Relaxed structures: AgTaO3/K0.5Na0.5SbO3 on SrZr0.25Ti0.75O3(001)

Each layer is strained to the substrate's lattice, and an alloy is one ordered cell. In a superlattice, the layers' middles were held while the interfaces relaxed.

Bulk K0.5Na0.5SbO3, strained in its (001) plane, started from a⁻a⁻c⁺ tilts (K0.5Na0.5SbO3), relaxed in r2SCAN:
{"group": "P2_1/m", "cell": {"a": 5.596, "b": 7.804, "c": 5.596, "beta": 90.0}, "sites": [["K", "2e", 0.4946, 0.25, 0.0055], ["Na", "2e", 0.0093, 0.75, 0.4907], ["O", "2e", 0.029, 0.75, 0.0495], ["O", "2e", 0.4502, 0.75, 0.4713], ["O", "4f", 0.2215, 0.037, 0.2785], ["O", "4f", 0.2706, 0.0001, 0.7706], ["Sb", "2a", 0, 0, 0], ["Sb", "2d", 0.5, 0, 0.5]]}

Bulk K0.5Na0.5SbO3, strained in its (001) plane, started from a⁻a⁻c⁻ tilts (K0.5Na0.5SbO3), relaxed in r2SCAN:
{"group": "P2/c", "cell": {"a": 5.596, "b": 5.596, "c": 7.785, "beta": 90.0}, "sites": [["K", "2f", 0.5, 0.4998, 0.75], ["Na", "2e", 0, 0.0053, 0.75], ["O", "2e", 0, 0.4323, 0.25], ["O", "2f", 0.5, 0.0463, 0.25], ["O", "4g", 0.245, 0.2453, 0.5298], ["O", "4g", 0.2452, 0.2455, 0.9702], ["Sb", "2c", 0, 0.5, 0], ["Sb", "2d", 0.5, 0, 0]]}

A superlattice of the two layers (11 Ag, 7 K, 6 Na, 72 O, 13 Sb and 11 Ta atoms), relaxed in r2SCAN:
120
Lattice="5.596 0 0 0 5.596 0 0 0.2936 46.8719" pbc="T T T"
Ta 0.02 0.019 0.013
Sb 2.779 2.811 0.01
O 4.103 1.33 0.162
O 4.235 4.148 0.245
Ag 5.584 2.84 1.938
Ag 2.824 0.046 1.959
O 0.314 0.069 1.963
O 2.455 2.748 1.956
O 4.338 1.578 3.707
O 4.07 4.382 3.669
Ta 0.081 0.059 3.928
Ta 2.877 2.865 3.896
O 1.272 4.11 4.118
O 1.537 1.321 4.169
Ag 2.813 0.083 5.875
O 5.259 0.066 5.87
Ag 0.018 2.875 5.862
O 3.128 2.889 5.86
O 1.281 1.623 7.586
O 1.517 4.421 7.586
Ta 0 0.107 7.821
Ta 2.798 2.905 7.821
O 4.079 1.389 8.056
O 4.315 4.187 8.056
O 0.337 0.133 9.776
Ag 2.802 0.133 9.776
O 2.461 2.931 9.776
Ag 5.592 2.931 9.776
O 4.315 1.676 11.496
O 4.079 4.474 11.496
Ta 0 0.16 11.731
Ta 2.798 2.958 11.731
O 1.517 1.442 11.966
O 1.281 4.24 11.966
Ag 2.794 0.187 13.687
O 5.259 0.187 13.687
Ag 0.004 2.985 13.687
O 3.135 2.985 13.687
O 1.244 1.765 15.394
O 1.552 4.565 15.441
Ta 5.593 0.133 15.638
Ta 2.783 2.923 15.633
O 4.043 1.462 15.842
O 4.348 4.262 15.88
Ag 2.808 0.2 17.595
O 0.283 0.339 17.588
O 2.503 3.011 17.587
Ag 5.576 3.003 17.619
O 4.226 4.421 19.322
O 4.098 1.585 19.419
Ta 0.011 0.296 19.542
Ta 2.79 3.096 19.536
O 1.438 4.519 19.633
O 1.3 1.751 19.768
K 2.783 0.309 21.493
Ag 5.583 3.102 21.527
O 3.047 3.16 21.517
O 5.427 5.712 21.518
O 1.233 1.842 23.197
O 1.537 4.612 23.437
Sb 5.59 0.272 23.476
O 4.06 1.541 23.527
Sb 2.807 3.077 23.475
O 4.359 4.314 23.774
K 2.817 0.245 25.432
O 0.181 0.539 25.422
O 2.494 2.937 25.422
Na 0.04 3.008 25.432
O 4.351 4.323 27.081
O 4.085 1.573 27.349
Sb 5.594 0.281 27.37
Sb 2.794 3.082 27.369
O 1.507 4.59 27.395
O 1.241 1.837 27.658
K 2.77 0.32 29.317
Na 5.547 3.142 29.314
O 3.083 3.243 29.316
O 5.424 5.612 29.317
O 1.24 1.852 30.975
Sb 0 0.294 31.263
O 4.082 1.577 31.264
Sb 2.798 3.092 31.263
O 1.514 4.606 31.262
O 4.356 4.331 31.552
K 2.828 0.263 33.214
O 0.162 0.571 33.214
O 2.519 2.931 33.214
Na 0.052 3.04 33.214
O 4.356 4.331 34.877
Sb 0 0.294 35.165
O 4.082 1.577 35.164
Sb 2.798 3.092 35.165
O 1.514 4.606 35.166
O 1.24 1.852 35.454
K 2.768 0.324 37.116
Na 5.544 3.144 37.116
O 3.077 3.252 37.116
O 5.434 5.613 37.116
O 1.234 1.851 38.783
O 1.518 4.609 39.041
Sb 0 0.288 39.067
O 4.078 1.574 39.098
Sb 2.793 3.092 39.07
O 4.357 4.327 39.357
O 0.194 0.529 41.019
Na 0.03 3.019 41.024
O 2.49 2.972 41.023
K 2.819 5.849 41.026
O 4.357 4.341 42.705
O 4.095 1.593 42.888
Sb 0.003 0.302 42.968
Sb 2.808 3.092 42.975
O 1.506 4.593 43.072
O 1.261 1.846 43.248
K 2.803 0.333 44.938
O 3.14 3.175 44.929
Na 5.591 3.173 44.879
O 5.412 5.78 44.918
O 1.293 1.795 46.615
O 1.422 4.535 46.725
